Relaxed surfaces of SiGeB7As7 (Pmm2)

Miller indices refer to the conventional cell with roughly a = 3.4 Å, b = 3.4 Å, c = 19.7 Å. A slab's termination, or an adsorbate's site, needn't be the most stable one. Unless it was free, the lattice is the bulk crystal's, which may come from another functional.

A (101) slab (28 As, 28 B, 4 Ge and 4 Si atoms), relaxed in r2SCAN with the first 26 atoms held:
64
Lattice="3.4421 0 0 0 19.9301 0 0 0 28.0312" pbc="T T F"
B 0 9.072 11.369
Ge 0 0.652 11.64
B 1.721 1.763 11.835
As 1.721 12.575 11.983
B 0 13.745 12.189
As 0 5.267 12.45
B 1.721 6.438 12.655
As 1.721 17.248 12.803
Si 0 18.781 13.072
As 0 9.941 13.27
B 1.721 11.111 13.475
As 1.721 2.632 13.736
B 0 3.804 13.942
As 0 14.615 14.09
B 1.721 15.786 14.295
As 1.721 7.307 14.556
B 0 8.477 14.761
Ge 0 0.057 15.033
B 1.721 1.168 15.228
As 1.721 11.98 15.376
B 0 13.15 15.582
As 0 4.672 15.843
B 1.721 5.843 16.048
As 1.721 16.653 16.196
Si 0 18.185 16.465
As 0 9.345 16.663
As 1.721 3.731 6.848
B 0 4.603 7.553
As 1.721 8.421 7.668
Ge 0 1.237 8.447
B 0 9.303 8.354
B 1.721 2.312 8.469
As 1.721 13.131 8.491
As 0 5.867 9.107
B 0 14.01 9.183
As 1.721 17.674 9.215
B 1.721 7.012 9.294
Si 0 19.169 9.594
As 0 10.564 9.906
B 1.721 11.705 10.099
As 1.721 3.223 10.38
B 0 4.385 10.583
As 0 15.261 10.745
B 1.721 16.425 10.897
As 1.721 7.904 11.17
B 1.721 10.512 16.835
As 1.721 2.013 17.128
B 0 3.177 17.325
As 0 14.055 17.472
B 1.721 15.225 17.699
As 1.721 6.75 17.931
B 0 7.889 18.14
B 1.721 0.321 18.254
As 1.721 11.441 18.714
Ge 0 19.255 18.662
B 0 12.578 18.934
B 1.721 5.036 18.965
As 0 3.977 19.318
As 1.721 16.171 19.601
B 1.721 9.743 19.771
As 0 8.684 20.135
Si 0 17.567 20.442
B 1.721 14.408 20.567
As 0 13.34 20.929

A (010) slab (21 As, 21 B, 3 Ge and 3 Si atoms), relaxed in r2SCAN with the first 16 atoms held:
48
Lattice="3.4448 0 0 0 19.6301 0 0 0 22.5052" pbc="T T F"
As 0 1.514 10.392
B 1.722 2.697 10.392
As 0 6.259 10.392
B 1.722 7.443 10.392
As 0 11.003 10.392
B 1.722 12.187 10.392
As 0 15.749 10.392
B 1.722 16.933 10.392
As 1.722 3.885 12.113
B 0 5.07 12.113
As 1.722 8.631 12.113
B 0 9.815 12.113
As 1.722 13.375 12.113
B 0 14.559 12.113
Ge 1.722 18.061 12.113
Si 0 19.588 12.113
As 0 1.543 6.526
As 0 10.915 6.846
As 0 6.146 6.862
As 0 15.642 6.858
B 1.722 2.371 7.291
B 1.722 16.655 7.337
B 1.722 7.13 7.395
B 1.722 11.9 7.382
Si 0 0.15 8.447
Ge 1.722 18.182 8.645
As 1.722 3.85 8.675
B 0 5.031 8.69
As 1.722 8.654 8.692
B 0 9.811 8.687
As 1.722 13.402 8.7
B 0 14.554 8.687
B 1.722 2.679 13.837
As 0 6.29 13.809
B 1.722 7.444 13.815
As 0 11.024 13.806
B 1.722 12.177 13.809
As 0 15.742 13.847
As 0 1.486 13.926
B 1.722 16.871 13.9
B 0 4.782 15.116
B 0 9.527 15.128
B 0 14.222 15.143
Ge 1.722 18.485 15.087
As 1.722 3.805 15.661
As 1.722 8.542 15.661
As 1.722 13.241 15.679
Si 0 0.204 15.998

A (118) slab (42 As, 42 B, 6 Ge and 6 Si atoms), relaxed in r2SCAN with the first 32 atoms held:
96
Lattice="4.8697 0 0 0.0153 27.6545 0 0 0 22.9849" pbc="T T F"
B 4.864 6.875 10.438
As 1.213 8.572 10.407
As 1.209 1.774 10.521
B 4.862 3.475 10.494
As 1.211 5.174 10.465
B 4.86 0.076 10.551
Si 4.866 10.534 10.638
As 1.22 22.631 10.636
B 4.874 24.331 10.609
As 1.222 26.029 10.579
B 4.87 17.534 10.724
As 1.218 19.231 10.694
B 4.872 20.933 10.666
Ge 1.215 12.475 10.85
B 4.868 14.134 10.78
As 1.216 15.832 10.75
As 3.646 6.857 12.135
As 3.642 0.059 12.25
B 2.425 1.76 12.222
As 3.644 3.458 12.193
B 2.427 5.16 12.166
B 2.437 22.616 12.337
As 3.655 24.314 12.307
B 2.439 26.015 12.28
Si 2.429 8.819 12.367
As 3.651 17.516 12.422
B 2.435 19.218 12.395
As 3.653 20.916 12.365
B 2.431 12.419 12.509
As 3.649 14.117 12.479
B 2.433 15.819 12.453
Ge 3.648 10.76 12.578
Si 4.556 13.958 6.578
As 1.193 12.005 6.713
As 1.27 8.573 6.933
As 1.265 1.736 7.029
As 1.267 5.148 6.971
As 1.278 22.597 7.144
As 1.28 25.99 7.086
As 1.26 19.211 7.175
B 0.297 10.325 7.406
B 0.272 3.448 7.526
B 0.287 6.867 7.481
Ge 0.982 15.709 7.498
B 0.267 0.04 7.583
B 0.28 24.298 7.641
B 0.182 17.557 7.693
B 0.269 20.908 7.688
B 2.445 8.602 8.714
As 3.586 10.351 8.657
Si 2.359 12.375 8.734
B 2.426 1.759 8.831
As 3.603 3.461 8.803
B 2.424 5.169 8.774
As 3.604 6.88 8.751
As 3.602 0.056 8.861
B 2.437 22.622 8.949
As 3.616 24.314 8.919
B 2.44 26.012 8.89
Ge 3.795 14.295 8.973
B 2.412 15.828 9.038
As 3.564 17.552 9.035
B 2.409 19.247 9.002
As 3.608 20.925 8.975
B 0.007 0.071 13.945
As 1.228 1.748 13.916
B 0.041 3.421 13.905
As 1.287 5.097 13.9
As 1.178 22.632 14.025
B 4.872 24.332 13.996
As 1.186 26.021 13.97
As 1.169 15.832 14.14
B 4.863 17.539 14.114
As 1.176 19.236 14.084
B 4.867 20.938 14.054
B 0.013 10.668 14.238
As 1.159 12.41 14.192
B 4.854 14.126 14.171
Si 4.673 6.876 14.297
Ge 1.133 8.938 14.401
B 2.762 1.759 15.236
B 2.721 26.021 15.245
B 2.71 22.638 15.305
B 2.698 15.847 15.42
B 2.707 19.246 15.365
B 2.685 12.445 15.467
Si 2.881 5.413 15.614
B 2.725 8.962 15.647
As 3.729 0.054 15.765
As 3.972 3.319 15.81
As 3.716 24.343 15.803
As 3.702 17.559 15.919
As 3.709 20.957 15.862
As 3.676 10.74 16.004
As 3.692 14.151 15.973
Ge 3.758 7.376 16.603
